Relaxed point defects in GeMg31Zn8O40 (P4/m)

Each is one defect in a periodic cell, named by the atoms that it adds and removes. Nearby atoms may have rearranged, and its site needn't be the most stable one. Unless it was free, the lattice is the bulk crystal's, which may come from another functional.

One interstitial H atom (GeHMg31O40Zn8, charge +1), loosely relaxed in r2SCAN:
81
Lattice="0 0 8.4824 9.4699 0 0 0 9.4699 0" pbc="T T T"
Ge 9.267 0.07 0.034
Mg 2.906 0.99 0.002
O 0.935 1.998 0.005
O 8.483 7.638 0.004
O 2.199 8.347 0.027
O 9.408 0.03 2.135
O 2.828 0.937 2.095
Mg 0.951 1.931 2.124
O 5.683 1.895 2.097
Mg 3.788 2.848 2.129
O 8.513 2.855 2.112
O 1.896 3.8 2.132
Mg 6.629 3.8 2.128
Mg 0.005 4.748 2.126
O 4.743 4.727 2.119
Mg 2.857 5.676 2.125
O 7.583 5.69 2.105
Mg 5.694 6.614 2.144
O 0.949 6.65 2.102
O 3.825 7.56 2.139
Mg 8.504 7.562 2.144
O 6.623 8.533 2.112
Mg 4.735 9.465 2.115
Mg 7.525 0.983 2.188
Mg 1.95 8.494 2.161
O 4.731 0.011 4.233
Mg 9.454 0.015 4.225
O 7.577 0.95 4.227
Mg 2.838 0.958 4.233
O 0.928 1.877 4.227
Zn 5.676 1.897 4.235
O 3.79 2.83 4.237
Mg 8.521 2.865 4.239
Zn 1.887 3.786 4.235
O 6.629 3.784 4.239
Mg 4.739 4.731 4.239
O 9.465 4.753 4.239
O 2.841 5.686 4.237
Zn 7.587 5.688 4.234
Mg 0.952 6.629 4.232
O 5.709 6.621 4.235
Zn 3.802 7.569 4.223
O 8.535 7.605 4.229
O 1.861 8.548 4.219
Mg 6.618 8.518 4.239
O 9.415 0.027 6.273
Mg 7.544 0.971 6.279
Mg 0.944 1.911 6.348
Mg 3.785 2.847 6.343
O 1.893 3.795 6.335
Mg 6.633 3.797 6.348
Mg 2.856 5.677 6.346
Mg 5.699 6.615 6.322
O 3.815 7.566 6.314
Mg 8.517 7.583 6.329
Mg 1.929 8.503 6.277
O 2.825 0.927 6.386
O 5.688 1.893 6.369
O 8.517 2.851 6.367
Mg 0.006 4.749 6.351
O 4.746 4.728 6.356
O 7.588 5.697 6.362
O 0.954 6.657 6.374
O 6.626 8.531 6.366
Mg 4.738 9.467 6.351
H 1.272 8.893 8.442
O 4.784 0.025 8.475
O 7.651 0.92 8.481
Zn 5.643 1.929 8.471
O 3.791 2.842 8.476
Mg 8.535 2.941 8.48
Zn 1.906 3.804 8.47
O 6.635 3.773 8.479
Mg 4.742 4.711 8.478
O 9.461 4.784 8.479
O 2.861 5.637 8.476
Zn 7.584 5.682 8.471
Mg 0.984 6.575 8.481
O 5.711 6.602 8.473
Zn 3.937 7.482 8.451
Mg 6.569 8.491 8.479

One interstitial H atom (GeHMg31O40Zn8, charge -1), loosely relaxed in r2SCAN:
81
Lattice="0 0 8.4824 9.4699 0 0 0 9.4699 0" pbc="T T T"
Mg 2.888 0.955 0.008
O 7.436 1.036 0.009
Zn 5.652 1.911 0.008
O 3.812 2.832 0.003
O 8.443 7.434 0.007
Mg 6.644 8.534 0.004
O 4.724 9.46 0.002
Ge 0.185 0.057 0.147
H 1.482 0.479 1.084
Mg 4.759 0.007 2.141
Mg 7.54 0.957 2.131
Mg 0.986 1.919 2.141
O 8.537 2.842 2.113
O 1.906 3.79 2.129
Mg 6.635 3.794 2.132
O 4.735 4.739 2.121
Mg 9.466 4.731 2.109
Mg 2.839 5.678 2.117
O 7.56 5.665 2.146
O 0.946 6.626 2.112
Mg 5.672 6.627 2.126
Mg 8.482 7.543 2.127
O 3.785 7.569 2.13
Mg 1.932 8.512 2.142
O 6.589 8.51 2.119
O 3.018 1.008 2.25
O 5.709 1.923 2.158
Mg 3.824 2.853 2.154
O 9.287 9.406 2.295
O 0.943 1.876 4.218
Mg 8.512 2.839 4.232
Zn 1.891 3.784 4.225
O 6.627 3.796 4.237
Mg 4.738 4.742 4.245
O 9.468 4.724 4.22
O 2.841 5.687 4.221
Zn 7.583 5.689 4.247
Mg 0.936 6.619 4.229
O 5.681 6.626 4.235
Zn 3.786 7.583 4.228
O 1.878 8.53 4.217
Mg 9.448 9.461 4.237
O 7.569 0.949 4.261
Mg 2.874 0.957 4.261
Zn 5.693 1.886 4.261
O 3.805 2.868 4.269
O 8.513 7.565 4.255
Mg 6.633 8.519 4.253
O 4.76 9.457 4.274
O 0.013 0.002 6.192
Mg 0.936 1.905 6.317
O 8.498 2.858 6.332
O 1.905 3.805 6.299
Mg 6.622 3.788 6.344
Mg 9.462 4.731 6.345
Mg 2.841 5.682 6.337
O 7.561 5.672 6.334
O 0.933 6.598 6.326
Mg 5.687 6.627 6.349
O 3.809 7.556 6.302
Mg 1.892 8.499 6.316
O 2.846 0.945 6.369
Mg 7.59 0.946 6.379
O 5.669 1.902 6.352
Mg 3.788 2.849 6.354
O 4.737 4.738 6.361
Mg 8.529 7.585 6.376
O 6.634 8.521 6.378
Mg 4.744 9.463 6.368
O 0.921 2.129 8.341
O 2.009 8.289 8.336
Mg 8.497 2.872 8.463
Zn 1.905 3.828 8.453
O 6.622 3.828 8.481
Mg 4.734 4.731 8.478
O 9.453 4.751 8.475
O 2.845 5.616 8.474
Zn 7.55 5.658 8.469
Mg 0.928 6.585 8.458
O 5.643 6.629 8.479
Zn 3.829 7.542 8.457

One interstitial H atom (GeHMg31O40Zn8, atomic moments summing to 0.8 μB), loosely relaxed in r2SCAN:
81
Lattice="0 0 8.4824 9.4699 0 0 0 9.4699 0" pbc="T T T"
O 4.755 0.009 0
O 7.604 0.95 0.015
Zn 5.669 1.906 0.019
O 3.814 2.823 0.001
O 6.636 3.786 0.004
Zn 7.571 5.676 0.012
O 5.687 6.622 0
O 8.533 7.613 0.014
Mg 6.591 8.517 0.01
H 1.231 0.41 0.888
Mg 0.944 1.905 2.117
O 5.699 1.892 2.132
Mg 3.796 2.839 2.129
O 8.525 2.845 2.116
O 1.897 3.789 2.14
Mg 6.634 3.789 2.131
Mg 0.005 4.742 2.117
O 4.744 4.729 2.119
Mg 2.848 5.675 2.125
O 7.574 5.689 2.123
O 0.946 6.633 2.117
Mg 5.677 6.623 2.137
O 3.79 7.568 2.13
Mg 1.897 8.51 2.116
O 6.599 8.514 2.122
Mg 4.734 9.464 2.128
Mg 7.549 0.95 2.183
O 2.891 0.958 2.154
Mg 8.497 7.563 2.181
O 9.306 9.419 2.307
Mg 2.845 0.949 4.244
O 0.929 1.87 4.239
O 3.804 2.836 4.245
Mg 8.519 2.849 4.24
Zn 1.892 3.784 4.22
O 6.631 3.79 4.24
Mg 4.739 4.731 4.238
O 9.458 4.741 4.23
O 2.851 5.687 4.223
Mg 0.953 6.623 4.239
O 5.7 6.618 4.238
Zn 3.785 7.58 4.22
O 1.867 8.536 4.239
O 7.571 0.945 4.284
Zn 5.683 1.888 4.258
Zn 7.583 5.684 4.252
O 8.52 7.577 4.282
Mg 6.62 8.515 4.254
O 4.743 9.468 4.252
Mg 9.456 9.467 4.266
O 0.004 0.005 6.326
Mg 7.555 0.971 6.347
Mg 0.963 1.949 6.337
O 8.509 2.861 6.348
O 1.914 3.817 6.29
Mg 2.858 5.675 6.332
O 0.945 6.616 6.344
Mg 5.688 6.621 6.343
O 3.829 7.553 6.303
Mg 8.517 7.55 6.347
Mg 1.939 8.485 6.336
O 2.843 0.942 6.365
O 5.687 1.893 6.38
Mg 3.794 2.842 6.354
Mg 6.631 3.792 6.354
Mg 0.007 4.744 6.351
O 4.751 4.727 6.358
O 7.573 5.688 6.379
O 6.638 8.525 6.383
Mg 4.739 9.463 6.362
O 0.945 2.156 8.367
O 2.053 8.314 8.365
Mg 2.853 0.943 8.47
Mg 8.535 2.913 8.471
Zn 1.929 3.837 8.459
Mg 4.747 4.712 8.48
O 9.443 4.805 8.48
O 2.865 5.616 8.475
Mg 0.99 6.594 8.468
Zn 3.843 7.531 8.462
Ge 9.426 9.463 8.477
